Relaxed crystal structures

Cd2(CN2)S (P-4m2), relaxed in HSE06:
{"group": "P-4m2", "cell": {"a": 3.926, "c": 7.835}, "sites": [["S", "1a", 0, 0, 0], ["Cd", "2g", 0, 0.5, 0.2003], ["N", "2f", 0.5, 0.5, 0.3438], ["C", "1c", 0.5, 0.5, 0.5]]}

MgCd(CN2)2 (R-3m), relaxed in HSE06:
{"group": "R-3m", "cell": {"a": 3.422, "c": 28.744}, "sites": [["Cd", "3a", 0, 0, 0], ["Mg", "3b", 0, 0, 0.5], ["C", "6c", 0, 0, 0.2471], ["N", "6c", 0, 0, 0.2046], ["N", "6c", 0, 0, 0.2896]]}

CdGa3(CN2)N3 (P3m1), relaxed in HSE06:
{"group": "P3m1", "cell": {"a": 3.256, "c": 13.321}, "sites": [["N", "1b", "1/3", "2/3", 0], ["Ga", "1b", "1/3", "2/3", 0.1416], ["N", "1c", "2/3", "1/3", 0.1853], ["Ga", "1c", "2/3", "1/3", 0.3326], ["N", "1b", "1/3", "2/3", 0.3773], ["Ga", "1b", "1/3", "2/3", 0.5248], ["N", "1c", "2/3", "1/3", 0.5691], ["Cd", "1c", "2/3", "1/3", 0.7314], ["N", "1b", "1/3", "2/3", 0.8178], ["C", "1b", "1/3", "2/3", 0.9119]]}

HgCd(CO3)2 (R-3), relaxed in HSE06:
{"group": "R-3", "cell": {"a": 4.985, "c": 16.724}, "sites": [["Hg", "3a", 0, 0, 0], ["Cd", "3b", 0, 0, 0.5], ["C", "6c", 0, 0, 0.2486], ["O", "18f", 0.2524, -0.0087, 0.2486]]}

CdZn(CN2)2 (I212121), relaxed in HSE06:
{"group": "I2_12_12_1", "cell": {"a": 9.601, "b": 9.299, "c": 5.452}, "sites": [["Cd", "4a", 0.9559, 0, 0.25], ["Zn", "4b", 0.25, 0.7968, 0], ["C", "4a", 0.4134, 0, 0.25], ["C", "4b", 0.25, 0.3148, 0], ["N", "8d", 0.0876, 0.9317, 0.941], ["N", "8d", 0.1966, 0.6827, 0.2968]]}

CaCd(CN2)2 (R-3m), relaxed in HSE06:
{"group": "R-3m", "cell": {"a": 3.636, "c": 29.216}, "sites": [["Cd", "3a", 0, 0, 0], ["Ca", "3b", 0, 0, 0.5], ["C", "6c", 0, 0, 0.2513], ["N", "6c", 0, 0, 0.2095], ["N", "6c", 0, 0, 0.2933]]}

SrCd(CN2)2 (R-3m), relaxed in HSE06:
{"group": "R-3m", "cell": {"a": 3.769, "c": 29.635}, "sites": [["Cd", "3a", 0, 0, 0], ["Sr", "3b", 0, 0, 0.5], ["C", "6c", 0, 0, 0.254], ["N", "6c", 0, 0, 0.2128], ["N", "6c", 0, 0, 0.2955]]}

Li2Cd(CN2)2 (P-3m1), relaxed in HSE06:
{"group": "P-3m1", "cell": {"a": 3.554, "c": 9.759}, "sites": [["Cd", "1a", 0, 0, 0], ["N", "2d", "1/3", "2/3", 0.1239], ["C", "2d", "1/3", "2/3", 0.2497], ["N", "2d", "1/3", "2/3", 0.3746], ["Li", "2d", "1/3", "2/3", 0.5803]]}

Cd2(CN2)F2 (P-3m1), relaxed in HSE06:
{"group": "P-3m1", "cell": {"a": 3.668, "c": 8.071}, "sites": [["Cd", "2d", "1/3", "2/3", 0.2092], ["F", "2d", "1/3", "2/3", 0.9018], ["N", "2c", 0, 0, 0.3483], ["C", "1b", 0, 0, 0.5]]}
